Relaxed structures: amorphous Al63Y20Hf17 oxide

A learned potential made each cell by melting and quenching, and DFT then relaxed it at 0 K.

A cell of the glass, with its volume free (Al24Hf6O60Y8), relaxed in r2SCAN+rVV10:
98
Lattice="10.3584 0 0 0 10.3584 0 0 0 10.3584" pbc="T T T"
O 2.102 7.073 0.248
Al 4.521 9.539 0.24
Al 1.522 9.199 0.413
Y 1.371 4.787 0.542
O 10.172 8.699 0.516
Y 8.123 9.378 0.527
O 7.497 3.887 0.604
O 1.306 0.683 0.705
Y 5.877 5.651 0.706
O 9.663 5.72 0.674
O 4.495 0.771 1.076
Al 2.8 1.515 1.247
O 3.81 5.552 1.449
O 4.615 8.29 1.433
Al 8.892 4.315 1.536
O 10.276 3.3 1.621
O 2.367 3.218 1.815
O 5.085 3.179 1.755
Al 3.011 7.164 1.898
O 1.953 8.684 2.062
Hf 0.009 7.565 2.315
O 8.374 7.691 2.381
O 7.588 0.017 2.45
Al 3.748 4.12 2.471
O 1.538 6.046 2.478
Al 0.853 2.349 2.818
O 5.995 6.611 2.852
Y 5.823 1.382 2.961
O 2.266 1.214 3.091
O 8.255 4.585 3.129
Al 5.185 8.272 3.124
O 10.309 9.165 3.506
O 9.841 1.437 3.562
O 3.572 7.559 3.604
Al 8.945 10.283 3.628
Hf 7.769 6.385 3.846
O 4.719 10.014 3.762
O 3.256 4.61 4.099
Al 1.365 5.297 4.094
O 10.096 6.325 4.104
Y 2.161 9.589 4.147
O 0.946 3.516 4.252
O 7.077 2.082 4.637
O 4.485 2.28 4.733
Y 8.976 3.089 4.7
O 6.122 8.345 4.785
Y 4.428 6.302 5.149
O 6.475 5.492 5.226
O 8.401 10.005 5.329
Hf 2.623 2.6 5.431
Al 5.042 9.647 5.511
O 8.38 7.29 5.593
O 1.686 6.067 5.662
O 1.984 0.823 5.897
Al 5.829 2.215 5.86
O 3.609 8.833 5.946
Al 7.449 8.659 5.967
O 9.018 4.722 6.228
O 0.577 8.891 6.192
Hf 10.235 6.97 6.307
O 5.644 0.601 6.627
O 9.696 2.176 6.668
Al 7.315 4.963 6.664
Hf 9.743 0.213 6.897
O 1.596 3.684 6.933
O 6.306 3.512 6.953
O 3.986 5.324 6.987
Al 2.127 5.467 7.304
O 6.326 8.666 7.315
O 3.78 2.692 7.356
Al 10.126 3.713 7.584
Y 2.315 9.376 7.561
Al 4.858 4.066 7.837
O 2.293 7.216 7.883
O 8.175 0.007 8.024
O 0.281 5.492 7.989
O 7.046 6.026 8.023
O 9.31 7.644 8.004
Al 6.455 0.161 8.225
O 0.609 0.192 8.517
Al 2.452 3.054 8.554
O 8.673 3.906 8.677
Al 6.303 7.591 8.728
O 2.646 4.864 9.042
Hf 8.87 6.09 9.104
O 0.759 2.914 9.167
O 6.331 1.713 9.348
Al 3.152 6.651 9.287
O 4.843 6.916 9.406
O 5.226 4.087 9.531
O 5.992 9.459 9.623
Al 7.847 2.679 9.688
O 2.999 9.411 9.723
Al 0.223 1.347 9.826
O 3.258 2.246 9.933
O 7.44 7.279 10.121
O 8.893 1.35 10.25
Al 4.986 2.51 10.337

A cell of the glass, with its volume free (Al25Hf7O62Y7), relaxed in r2SCAN+rVV10:
101
Lattice="10.705 0 0 0 10.705 0 0 0 10.705" pbc="T T T"
Al 7.868 1.808 0.1
Y 6.156 4.977 0.096
O 0.954 1.561 0.23
O 4.787 6.644 0.39
Al 1.378 5.768 0.918
O 2.301 7.477 0.949
O 6.915 3.054 1.056
O 0.41 4.148 1.142
O 10.598 6.874 1.104
Al 8.813 7.112 1.123
O 10.486 9.574 1.156
O 7.938 5.631 1.368
O 8.997 1.392 1.489
O 4.942 9.061 1.518
O 4.248 2.213 1.606
Al 3.993 7.557 1.647
Y 2.588 0.89 1.912
Al 0.891 8.264 1.856
Y 8.95 3.793 1.982
O 2.502 5.057 2.116
O 8.508 8.315 2.428
Hf 9.026 10.371 2.413
O 1.975 9.526 2.612
Al 1.228 3.983 2.856
O 7.084 10.678 2.861
Y 5.956 2.173 2.97
Al 5.608 9.74 2.987
O 1.048 2.236 3.091
O 3.971 6.95 3.304
O 10.415 4.722 3.417
O 4.475 0.261 3.534
Al 3.577 5.216 3.615
O 0.597 7.586 3.608
O 4.842 3.942 3.702
O 7.866 3.181 3.814
O 6.118 8.215 3.843
O 10.238 10.251 3.949
Al 7.84 7.945 3.993
Al 10.477 6.18 4.307
O 2.179 4.394 4.359
O 8.759 6.584 4.602
Hf 1.467 9.267 4.569
Al 0.59 1.68 4.7
O 1.927 0.512 4.907
Hf 4.741 7.532 5.215
O 9.568 1.46 5.286
O 5.947 2.078 5.33
O 8.196 9.046 5.309
O 4.27 5.608 5.435
Al 4.879 3.752 5.475
O 3.058 8.559 5.462
Al 9.439 10.332 5.601
Y 4.115 0.574 5.697
Hf 7.889 2.679 5.715
O 0.314 5.657 5.895
Al 1.614 4.316 5.962
O 0.937 2.687 6.149
O 5.433 9.515 6.085
O 3.538 2.9 6.343
Al 8.367 6.221 6.278
O 0.201 9.501 6.313
O 6.629 6.748 6.399
O 8.367 4.502 6.514
Al 7.051 9.435 6.665
O 8.184 0.116 6.87
O 5.679 4.021 7.025
O 2.162 5.069 7.437
Al 1.547 1.697 7.517
O 2.839 0.464 7.551
Al 6.137 5.568 7.65
O 9.302 6.907 7.621
Al 0.432 5.942 7.658
O 8.123 2.491 7.838
Al 0.586 8.965 7.959
Hf 3.75 3.929 8.142
O 1.27 7.403 8.13
Al 8.933 1.015 8.158
O 0.002 1.157 8.268
O 7.091 8.768 8.265
Al 8.637 4.057 8.5
O 10.354 4.577 8.506
O 4.639 5.808 8.521
O 2.126 2.785 8.766
Al 8.58 8.031 8.825
O 7.331 5.22 8.925
O 9.837 9.229 8.855
O 4.191 8.954 9.113
Al 3.133 10.349 9.085
O 1.501 9.749 9.32
Y 3.097 7.024 9.402
O 4.83 3.295 9.742
O 8.683 0.531 9.809
Hf 0.595 3.425 9.984
O 1.853 5.188 10.035
Hf 10.632 0.034 10.22
O 9.06 3.192 10.163
Y 6.038 9.282 10.233
O 3.585 0.584 10.451
O 6.301 0.829 10.546
O 8.016 7.892 10.479
Al 4.816 1.823 10.703

A cell of the glass, with its volume free (Al25Hf7O62Y7), relaxed in r2SCAN+rVV10:
101
Lattice="10.4075 0 0 0 10.4075 0 0 0 10.4075" pbc="T T T"
Al 3.213 6.655 0.16
Al 5.833 8.103 0.178
O 5.169 4.026 0.387
O 4.297 1.254 0.626
O 9.185 7.684 0.645
Al 3.582 9.732 0.675
Al 0.639 7.896 0.803
O 8.133 2.631 0.913
Al 1.348 5.129 0.972
Al 6.61 5.158 1.021
O 2.59 8.093 0.973
Y 1.637 1.742 1.061
O 0.331 9.7 1.186
O 0.459 3.699 1.292
Al 7.237 1.185 1.519
O 6.588 7.022 1.538
O 3.078 5.499 1.58
O 5.031 8.956 1.582
O 8.328 5.227 1.703
Al 9.184 3.72 1.8
Al 4.242 4.22 1.842
O 0.74 6.496 1.947
Al 8.351 6.984 2.009
O 2.916 0.141 2.18
Al 4.264 1.36 2.476
O 3.263 2.954 2.54
O 8.324 0.433 2.641
O 5.717 4.661 2.638
O 5.974 1.354 2.746
Hf 9.9 9.735 3.056
Al 5.287 8.276 3.193
O 0.798 1.063 3.376
Y 2.456 7.038 3.392
O 8.981 7.938 3.361
O 9.226 3.409 3.486
Al 2.456 10.323 3.922
O 1.216 8.944 3.959
O 4.768 6.752 4.073
O 3.757 8.882 4.093
O 3.658 1.331 4.244
Al 5.787 5.306 4.261
O 6.52 8.773 4.276
Al 2.811 3.021 4.411
O 7.458 5.741 4.446
Y 7.004 0.39 4.628
O 2.9 4.878 4.62
O 1.084 3.34 4.813
Al 8.654 4.522 4.753
O 9.233 0.108 4.95
Hf 10.052 1.989 4.858
Al 1.231 5.081 5.432
O 9.926 5.533 5.427
O 5.334 4.228 5.545
O 1.821 7.016 5.521
O 8.222 2.98 5.584
Y 8.219 7.576 5.574
O 2.297 0.009 5.74
Al 1.426 8.844 5.854
Hf 4.327 7.874 6.022
O 5.646 1.435 6.068
Al 3.846 1.066 6.193
O 3.147 2.776 6.195
Al 3.72 4.483 6.49
O 10.248 8.697 6.568
O 7.697 9.435 6.594
O 6.123 7.262 6.706
O 0.102 1.371 6.79
Hf 6.627 2.976 6.895
O 4.633 9.665 6.878
Al 9.291 10.295 6.899
O 1.705 4.745 7.122
O 3.917 6.203 7.109
O 7.342 4.901 7.297
O 2.514 8.511 7.433
O 8.036 1.303 7.478
Y 1.07 6.815 7.861
O 4.774 4.054 7.978
O 3.667 1.19 8.073
Y 1.214 2.792 8.073
Hf 5.74 5.914 8.177
Y 6.442 10.115 8.22
O 9.245 6.636 8.318
Al 3.365 9.819 8.359
Al 8.494 5.073 8.632
O 9.437 3.616 8.799
O 9.265 9.911 8.802
O 6.407 2.325 8.851
Al 8.889 8.1 9.339
O 7.076 8.202 9.315
Hf 8.545 1.745 9.384
Hf 4.458 2.578 9.493
O 0.526 8.263 9.466
O 4.608 9.295 9.575
O 7.134 5.365 9.73
Al 0.454 10.04 9.744
O 0.155 1.42 9.825
O 1.773 5.929 9.85
O 2.253 10.269 9.799
O 2.504 3.098 9.893
O 4.799 6.72 9.914
O 7.285 0.414 10.362
